Relaxed surfaces of Ca5B30Si4 (Pmma)

Miller indices refer to the conventional cell with roughly a = 5.9 Å, b = 4.1 Å, c = 36.1 Å. A slab's termination, or an adsorbate's site, needn't be the most stable one. Unless it was free, the lattice is the bulk crystal's, which may come from another functional.

A (001) slab with Si4 beyond the crystal's formula (B120Ca20Si20), relaxed in r2SCAN:
160
Lattice="5.913 0 0 0 8.231 0 0 0 53.1482" pbc="T T F"
Si 1.477 6.683 7.898
Si 1.476 0.747 8.683
Si 3.216 6.135 9.563
Si 5.65 6.134 9.562
Si 3.262 1.895 9.685
Si 5.604 1.895 9.683
Si 0.304 4.039 10.746
Si 2.65 4.038 10.747
Si 0.289 8.043 10.925
Si 2.667 8.044 10.927
B 3.581 4.11 12.547
B 5.288 4.11 12.547
B 3.578 0.031 12.667
B 5.291 0.031 12.666
B 4.435 5.36 13.432
B 4.435 1.253 13.523
B 4.435 2.898 13.478
B 4.435 7.011 13.513
Ca 1.479 2.09 13.641
Ca 1.478 6.231 13.62
B 3.545 4.138 14.307
B 5.324 4.138 14.307
B 3.555 0.012 14.395
B 5.315 0.012 14.394
B 0.596 4.148 15.512
B 2.36 4.148 15.512
B 0.601 0.022 15.557
B 2.356 0.022 15.558
B 1.478 1.254 16.416
Ca 4.435 2.082 16.396
B 1.478 2.918 16.394
B 1.478 5.37 16.4
Ca 4.435 6.196 16.403
B 1.478 7.03 16.426
B 0.603 0.029 17.293
B 2.353 0.029 17.293
B 0.599 4.141 17.259
B 2.357 4.141 17.259
B 3.561 0.028 18.447
B 5.308 0.028 18.447
B 3.559 4.141 18.43
B 5.31 4.141 18.43
B 4.435 1.255 19.317
Ca 1.478 2.081 19.331
B 4.435 2.914 19.307
B 4.435 5.369 19.304
Ca 1.478 6.202 19.332
B 4.435 7.03 19.313
B 3.56 0.026 20.188
B 5.31 0.026 20.188
B 3.559 4.143 20.174
B 5.311 4.143 20.174
B 0.603 0.025 21.348
B 2.353 0.025 21.348
B 0.603 4.142 21.341
B 2.354 4.142 21.341
B 1.478 1.253 22.217
Ca 4.435 2.082 22.225
B 1.478 2.914 22.214
B 1.478 5.369 22.215
Ca 4.435 6.201 22.225
B 1.478 7.029 22.218
B 0.603 0.026 23.089
B 2.353 0.026 23.089
B 0.603 4.141 23.084
B 2.354 4.141 23.084
B 3.559 4.141 24.249
B 5.31 4.141 24.249
B 3.56 0.026 24.251
B 5.31 0.026 24.251
B 4.435 1.253 25.122
Ca 1.478 2.083 25.125
B 4.435 2.914 25.121
B 4.435 5.368 25.121
Ca 1.478 6.2 25.125
B 4.435 7.029 25.122
B 3.559 0.025 25.993
B 5.31 0.025 25.993
B 3.559 4.141 25.992
B 5.31 4.141 25.992
B 0.603 0.025 27.155
B 2.353 0.025 27.155
B 0.603 4.141 27.156
B 2.354 4.141 27.156
B 1.478 1.253 28.026
Ca 4.435 2.083 28.023
B 1.478 2.914 28.027
B 1.478 5.368 28.028
Ca 4.435 6.2 28.023
B 1.478 7.029 28.027
B 0.603 0.026 28.897
B 2.353 0.026 28.897
B 0.603 4.141 28.899
B 2.354 4.141 28.899
B 3.56 0.026 30.059
B 5.31 0.026 30.059
B 3.559 4.141 30.064
B 5.31 4.141 30.064
B 4.435 1.253 30.931
Ca 1.478 2.082 30.923
B 4.435 2.914 30.935
B 4.435 5.369 30.933
Ca 1.478 6.201 30.923
B 4.435 7.029 30.93
B 3.56 0.025 31.8
B 5.31 0.025 31.801
B 3.559 4.142 31.807
B 5.31 4.142 31.807
B 0.603 0.026 32.961
B 2.353 0.026 32.961
B 0.602 4.143 32.974
B 2.354 4.143 32.974
B 1.478 1.255 33.832
Ca 4.435 2.081 33.817
B 1.478 2.914 33.842
B 1.478 5.369 33.844
Ca 4.435 6.202 33.816
B 1.478 7.03 33.835
B 0.605 0.028 34.701
B 2.352 0.028 34.701
B 0.603 4.141 34.718
B 2.354 4.141 34.719
B 3.56 0.029 35.855
B 5.31 0.029 35.855
B 3.556 4.141 35.889
B 5.313 4.141 35.889
B 4.435 1.254 36.732
B 4.435 5.37 36.748
Ca 1.478 6.196 36.746
B 4.435 7.03 36.722
Ca 1.478 2.082 36.752
B 4.435 2.918 36.754
B 3.557 0.022 37.591
B 5.312 0.022 37.591
B 3.553 4.148 37.636
B 5.317 4.148 37.636
B 0.598 0.012 38.754
B 2.358 0.012 38.754
B 0.589 4.138 38.841
B 2.368 4.138 38.841
Ca 4.434 2.09 39.507
Ca 4.435 6.231 39.528
B 1.478 1.253 39.625
B 1.478 7.011 39.635
B 1.478 2.898 39.67
B 1.478 5.36 39.716
B 0.622 0.031 40.482
B 2.335 0.031 40.481
B 0.625 4.11 40.601
B 2.332 4.11 40.601
Si 3.246 8.044 42.222
Si 5.624 8.043 42.223
Si 3.263 4.038 42.401
Si 5.609 4.039 42.402
Si 0.309 1.895 43.465
Si 2.651 1.895 43.463
Si 0.263 6.134 43.586
Si 2.697 6.135 43.585
Si 4.436 0.747 44.466
Si 4.436 6.683 45.25

A (001) slab with Si6 beyond the crystal's formula (B120Ca20Si22), relaxed in r2SCAN:
162
Lattice="5.913 0 0 0 8.231 0 0 0 55.3354" pbc="T T F"
Si 2.531 0 7.723
Si 1.465 1.353 9.214
Si 1.465 6.878 9.214
Si 3.224 2 10.726
Si 3.224 6.231 10.726
Si 5.615 1.951 10.752
Si 5.615 6.28 10.752
Si 0.308 4.116 11.828
Si 2.656 4.116 11.851
Si 0.312 0 12.04
Si 2.658 0 11.99
B 3.577 4.116 13.649
B 5.286 4.116 13.633
B 3.6 0 13.736
B 5.307 0 13.781
B 4.439 2.883 14.548
B 4.439 5.348 14.548
B 4.434 1.234 14.614
B 4.434 6.997 14.614
Ca 1.474 2.04 14.738
Ca 1.474 6.191 14.738
B 3.553 4.116 15.405
B 5.33 4.116 15.398
B 3.533 0 15.469
B 5.297 0 15.506
B 2.34 0 16.64
B 0.601 4.116 16.604
B 2.366 4.116 16.61
B 0.584 0 16.667
B 1.476 1.227 17.517
Ca 4.435 2.057 17.498
B 1.479 2.89 17.491
B 1.479 5.341 17.491
Ca 4.435 6.174 17.498
B 1.476 7.004 17.517
B 0.61 0 18.398
B 2.36 0 18.38
B 0.599 4.116 18.351
B 2.356 4.116 18.356
B 3.568 0 19.535
B 5.315 0 19.55
B 3.558 4.116 19.526
B 5.309 4.116 19.523
B 4.435 1.228 20.41
Ca 1.479 2.055 20.431
B 4.435 2.888 20.4
B 4.435 5.343 20.4
Ca 1.479 6.176 20.431
B 4.435 7.003 20.41
B 3.555 0 21.278
B 5.304 0 21.288
B 3.56 4.116 21.27
B 5.312 4.116 21.268
B 0.599 0 22.446
B 2.349 0 22.439
B 0.604 4.116 22.434
B 2.355 4.116 22.436
B 1.478 1.227 23.312
Ca 4.434 2.057 23.322
B 1.478 2.888 23.308
B 1.478 5.343 23.308
Ca 4.434 6.175 23.322
B 1.478 7.004 23.312
B 0.605 0 24.186
B 2.355 0 24.182
B 0.602 4.116 24.178
B 2.354 4.116 24.179
B 3.561 0 25.344
B 5.311 0 25.346
B 3.559 4.116 25.343
B 5.31 4.116 25.343
B 4.435 1.227 26.216
Ca 1.479 2.057 26.22
B 4.435 2.888 26.215
B 4.435 5.343 26.215
Ca 1.479 6.174 26.22
B 4.435 7.004 26.216
B 3.559 0 27.087
B 5.31 0 27.087
B 3.559 4.116 27.086
B 5.31 4.116 27.086
B 0.603 0 28.248
B 2.354 0 28.249
B 0.603 4.116 28.25
B 2.354 4.116 28.25
B 1.478 1.227 29.12
Ca 4.434 2.057 29.116
B 1.478 2.888 29.121
B 1.478 5.343 29.121
Ca 4.434 6.174 29.116
B 1.478 7.004 29.12
B 0.602 0 29.989
B 2.352 0 29.992
B 0.603 4.116 29.993
B 2.354 4.116 29.992
B 5.308 0 31.149
B 3.558 0 31.154
B 3.559 4.116 31.156
B 5.311 4.116 31.157
B 4.435 1.227 32.023
Ca 1.479 2.057 32.013
B 4.435 2.888 32.027
B 4.435 5.343 32.027
Ca 1.479 6.175 32.013
B 4.435 7.004 32.023
B 3.564 0 32.897
B 5.314 0 32.89
B 3.558 4.116 32.899
B 5.309 4.116 32.901
B 0.608 0 34.048
B 2.358 0 34.058
B 0.601 4.116 34.068
B 2.353 4.116 34.066
B 1.478 1.228 34.926
Ca 4.434 2.055 34.904
B 1.478 2.888 34.936
B 1.478 5.343 34.936
Ca 4.434 6.176 34.904
B 1.478 7.003 34.926
B 0.598 0 35.786
B 2.345 0 35.8
B 0.604 4.116 35.813
B 2.355 4.116 35.809
B 5.303 0 36.937
B 3.553 0 36.956
B 3.557 4.116 36.98
B 5.314 4.116 36.984
B 4.437 1.227 37.819
Ca 1.478 2.057 37.838
B 4.434 2.89 37.844
B 4.434 5.341 37.844
Ca 1.478 6.174 37.838
B 4.437 7.004 37.819
B 3.573 0 38.695
B 5.329 0 38.668
B 3.547 4.116 38.726
B 5.312 4.116 38.731
B 0.616 0 39.83
B 2.38 0 39.866
B 0.583 4.116 39.938
B 2.36 4.116 39.93
Ca 4.439 2.04 40.598
Ca 4.439 6.191 40.598
B 1.479 1.234 40.722
B 1.479 6.997 40.722
B 1.474 2.883 40.787
B 1.474 5.348 40.787
B 0.606 0 41.555
B 2.313 0 41.6
B 0.627 4.116 41.702
B 2.336 4.116 41.686
Si 3.255 0 43.346
Si 5.601 0 43.296
Si 3.257 4.116 43.484
Si 5.605 4.116 43.508
Si 0.297 1.951 44.584
Si 2.689 2 44.609
Si 2.689 6.231 44.609
Si 0.297 6.28 44.584
Si 4.448 1.353 46.122
Si 4.448 6.878 46.122
Si 3.382 0 47.612

A (001) slab with Si8 beyond the crystal's formula (B60Ca10Si16), relaxed in r2SCAN:
86
Lattice="4.1155 0 0 0 5.913 0 0 0 55.3354" pbc="T T F"
Si 0 3.346 7.71
Si 0 5.524 7.71
Si 2.058 0.334 8.576
Si 2.058 2.622 8.576
Si 2.058 3.285 10.833
Si 2.058 5.585 10.833
Si 0 0.316 11.925
Si 0 2.641 11.925
B 0 3.581 13.694
B 0 5.289 13.694
B 1.233 4.435 14.574
B 2.883 4.435 14.574
Ca 2.058 1.478 14.744
B 0 3.55 15.441
B 0 5.319 15.441
B 0 0.597 16.628
B 0 2.359 16.628
B 1.226 1.478 17.501
B 2.889 1.478 17.501
Ca 2.058 4.435 17.494
B 0 0.601 18.369
B 0 2.355 18.369
B 0 3.56 19.531
B 0 5.309 19.531
Ca 2.058 1.478 20.431
B 1.228 4.435 20.402
B 2.888 4.435 20.402
B 0 3.559 21.274
B 0 5.31 21.274
B 0 0.603 22.437
B 0 2.354 22.437
B 1.227 1.478 23.309
B 2.888 1.478 23.309
Ca 2.058 4.435 23.321
B 0 0.603 24.18
B 0 2.354 24.18
B 0 3.559 25.343
B 0 5.31 25.343
Ca 2.058 1.478 26.219
B 1.227 4.435 26.215
B 2.888 4.435 26.215
B 0 3.559 27.086
B 0 5.31 27.086
B 0 0.603 28.249
B 0 2.354 28.249
B 1.227 1.478 29.121
B 2.888 1.478 29.121
Ca 2.058 4.435 29.116
B 0 0.603 29.992
B 0 2.354 29.992
B 0 3.559 31.155
B 0 5.31 31.155
Ca 2.058 1.478 32.014
B 1.227 4.435 32.027
B 2.888 4.435 32.027
B 0 3.559 32.898
B 0 5.31 32.898
B 0 0.603 34.062
B 0 2.354 34.062
B 1.228 1.478 34.933
B 2.888 1.478 34.933
Ca 2.058 4.435 34.905
B 0 0.604 35.804
B 0 2.353 35.804
B 0 3.558 36.966
B 0 5.312 36.966
Ca 2.058 1.478 37.842
B 1.226 4.435 37.834
B 2.889 4.435 37.834
B 0 3.554 38.708
B 0 5.316 38.708
B 0 0.594 39.894
B 0 2.363 39.894
Ca 2.058 4.435 40.592
B 1.233 1.478 40.761
B 2.883 1.478 40.761
B 0 0.624 41.641
B 0 2.332 41.641
Si 0 3.272 43.411
Si 0 5.597 43.411
Si 2.058 0.328 44.503
Si 2.058 2.628 44.503
Si 2.058 3.291 46.759
Si 2.058 5.579 46.759
Si 0 0.389 47.626
Si 0 2.567 47.626
